Relaxed structures: Pbca PdSe2(001) on Pm-3m BaSnO3(100)

1 cell of PdSe2(001) on 2 of BaSnO3(100), with [010] along [011]; the film is strained by +0.9% and −1.2% in the plane and +0.2% along its normal. The learned potential PET-MAD placed the film on the substrate, for up to three pairs of terminations. DFT then relaxed up to 6 Å on each side of the interface, with the rest of the substrate held and the rest of the film rigid, and the same atoms of each slab alone.

The interface (10 Ba, 30 O, 12 Pd, 24 Se and 10 Sn atoms), relaxed in r2SCAN+rVV10:
86
Lattice="4.1233 4.1233 0 -4.1233 4.1233 0 0 0 56" pbc="T T F"
O 2.059 2.06 7.062
O 2.059 6.183 7.062
Ba -4.122 4.122 7.186
Ba 0.001 4.122 7.186
O 0 2.06 9.122
O -2.061 4.122 9.123
O 2.062 4.122 9.123
Sn -2.063 6.183 9.101
O 0 6.183 9.122
Sn 2.061 6.183 9.101
O -2.063 2.062 11.172
O 2.061 2.062 11.172
Ba -0.003 4.12 11.201
Ba 4.121 4.12 11.201
Sn -2.062 2.062 13.235
O 0 2.062 13.235
Sn 2.062 2.062 13.235
O -2.062 4.123 13.235
O 2.062 4.123 13.235
O 0 6.185 13.235
Ba 0 0 15.297
O -2.062 2.062 15.297
O 2.062 2.062 15.297
Ba 0 4.123 15.297
Sn -2.062 2.062 17.358
O 0 2.062 17.358
Sn 2.062 2.062 17.358
O -2.062 4.123 17.358
O 2.062 4.123 17.358
O 0 6.185 17.358
Ba 0 0 19.42
O -2.062 2.062 19.42
O 2.062 2.062 19.42
Ba 0 4.123 19.42
Sn -2.062 2.062 21.472
O 0 2.058 21.481
Sn 2.062 2.062 21.472
O -2.058 4.123 21.488
O 2.058 4.123 21.481
O 0 6.189 21.488
O 2.051 2.067 23.532
O 2.067 6.175 23.532
Ba -0.002 0.006 23.58
Ba 0.005 4.122 23.58
Sn -2.068 2.083 25.551
O -0.01 2.083 25.61
O -2.074 4.129 25.581
O 2.082 4.114 25.61
Sn -2.041 6.179 25.551
O 0.005 6.173 25.58
Se 1.199 2.135 28.205
Se 2.132 5.325 28.206
Pd -4.026 4.208 28.892
Pd 0.082 4.224 28.891
Se -1.95 3.128 29.654
Se -0.999 6.3 29.654
Se 0.116 1.057 32.053
Se 1.05 4.247 32.052
Pd -1.961 2.17 32.774
Pd 2.161 2.171 32.771
Se -0.845 4.211 33.498
Se 0.088 7.405 33.496
Se 1.214 2.152 35.928
Se 2.146 5.349 35.934
Pd 0.098 0.114 36.656
Pd 0.098 4.236 36.656
Se -1.953 3.126 37.382
Se -1.019 6.319 37.381
Se 0.111 1.057 39.814
Se 1.045 4.255 39.811
Pd -1.961 2.17 40.539
Pd 2.161 2.171 40.536
Se -0.845 4.211 41.262
Se 0.088 7.405 41.26
Se 1.214 2.152 43.693
Se 2.146 5.349 43.698
Pd 0.098 0.114 44.42
Pd 0.098 4.236 44.42
Se -1.951 3.116 45.129
Se -1.022 6.309 45.127
Se 0.138 1.07 47.494
Se 1.063 4.269 47.494
Pd -1.947 2.218 48.155
Pd -1.913 6.306 48.154
Se -0.816 4.233 48.941
Se 0.102 7.438 48.942

The strained slab of Pbca PdSe2(001) alone (12 Pd and 24 Se atoms), relaxed in r2SCAN+rVV10:
36
Lattice="4.1233 4.1233 0 -4.1233 4.1233 0 0 0 34.56" pbc="T T F"
Se 1.196 2.141 6.915
Se 2.135 5.325 6.915
Pd 0.084 0.121 7.698
Pd 0.116 4.213 7.698
Se -1.951 3.108 8.352
Se -1.022 6.301 8.352
Se 0.086 1.029 10.741
Se 1.019 4.221 10.739
Pd -1.993 2.142 11.458
Pd 2.129 2.143 11.455
Se -0.876 4.183 12.181
Se 0.056 7.377 12.18
Se 1.183 2.124 14.612
Se 2.115 5.321 14.617
Pd 0.067 0.086 15.34
Pd 0.067 4.207 15.339
Se -1.985 3.098 16.066
Se -1.05 6.291 16.065
Se 0.08 1.029 18.498
Se 1.014 4.227 18.495
Pd -1.993 2.142 19.223
Pd 2.129 2.143 19.219
Se -0.876 4.183 19.946
Se 0.056 7.377 19.944
Se 1.183 2.124 22.376
Se 2.115 5.321 22.382
Pd 0.067 0.086 23.104
Pd 0.067 4.207 23.104
Se -1.982 3.088 23.812
Se -1.053 6.281 23.811
Se 0.107 1.042 26.178
Se 1.032 4.241 26.178
Pd -1.978 2.19 26.839
Pd -1.944 6.278 26.838
Se -0.847 4.205 27.625
Se 0.071 7.41 27.626

The interface (10 Ba, 30 O, 12 Pd, 24 Se and 10 Sn atoms), relaxed in r2SCAN+rVV10:
86
Lattice="4.1233 4.1233 0 -4.1233 4.1233 0 0 0 56" pbc="T T F"
O -0.001 2.059 7.011
Sn 2.06 2.06 7.03
O -2.059 4.122 7.011
O 2.064 4.122 7.011
O -0.001 6.182 7.011
Sn 2.06 6.184 7.03
Ba -0.002 4.12 9.003
Ba -0.002 8.243 9.003
O -2.062 6.184 9.056
O 2.062 6.184 9.056
O 0.001 2.061 11.112
O -2.059 4.122 11.113
O 2.064 4.122 11.113
Sn -2.061 6.183 11.118
O 0.001 6.184 11.112
Sn 2.062 6.183 11.118
Ba 0 0 13.173
O -2.062 2.062 13.173
O 2.062 2.062 13.173
Ba 0 4.123 13.173
Sn -2.062 2.062 15.234
O 0 2.062 15.234
Sn 2.062 2.062 15.234
O -2.062 4.123 15.234
O 2.062 4.123 15.234
O 0 6.185 15.234
Ba 0 0 17.296
O -2.062 2.062 17.296
O 2.062 2.062 17.296
Ba 0 4.123 17.296
Sn -2.062 2.062 19.358
O 0 2.062 19.358
Sn 2.062 2.062 19.358
O -2.062 4.123 19.358
O 2.062 4.123 19.358
O 0 6.185 19.358
Ba -0.001 0.001 21.408
O 2.06 2.065 21.419
Ba 0.001 4.124 21.394
O 2.061 6.183 21.412
Sn -2.062 2.065 23.487
O -0.006 2.063 23.461
O -2.061 4.12 23.461
O 2.07 4.129 23.471
Sn -2.059 6.182 23.494
O 0.003 6.186 23.46
Ba 0.035 4.109 25.368
O 2.033 2.063 25.516
Ba -4.11 4.118 25.474
O 2.028 6.194 25.541
Se -1.145 2.522 28.182
Se -0.231 5.743 28.306
Pd -2.255 4.612 28.998
Pd 1.847 4.644 29.013
Se 0.735 2.583 29.72
Se -0.186 7.665 29.702
Se -1.326 4.633 32.085
Se 1.865 5.566 32.086
Pd -0.216 2.556 32.803
Pd -0.214 6.678 32.806
Se 1.835 3.667 33.528
Se -3.221 4.596 33.53
Se -1.162 2.538 35.96
Se -0.23 5.734 35.966
Pd -2.278 4.621 36.688
Pd 1.845 4.622 36.688
Se 0.728 2.582 37.413
Se -0.206 7.635 37.414
Se -1.331 4.641 39.843
Se 1.858 5.566 39.846
Pd -0.216 2.556 40.568
Pd -0.214 6.678 40.571
Se 1.835 3.667 41.293
Se -3.221 4.596 41.294
Se -1.162 2.538 43.725
Se -0.23 5.734 43.73
Pd -2.278 4.621 44.452
Pd 1.845 4.622 44.453
Se 0.725 2.571 45.159
Se -0.204 7.625 45.161
Se -1.313 4.655 47.526
Se 1.885 5.578 47.526
Pd -0.166 2.568 48.186
Pd -0.2 6.726 48.187
Se 1.849 3.7 48.974
Se -3.192 4.619 48.973
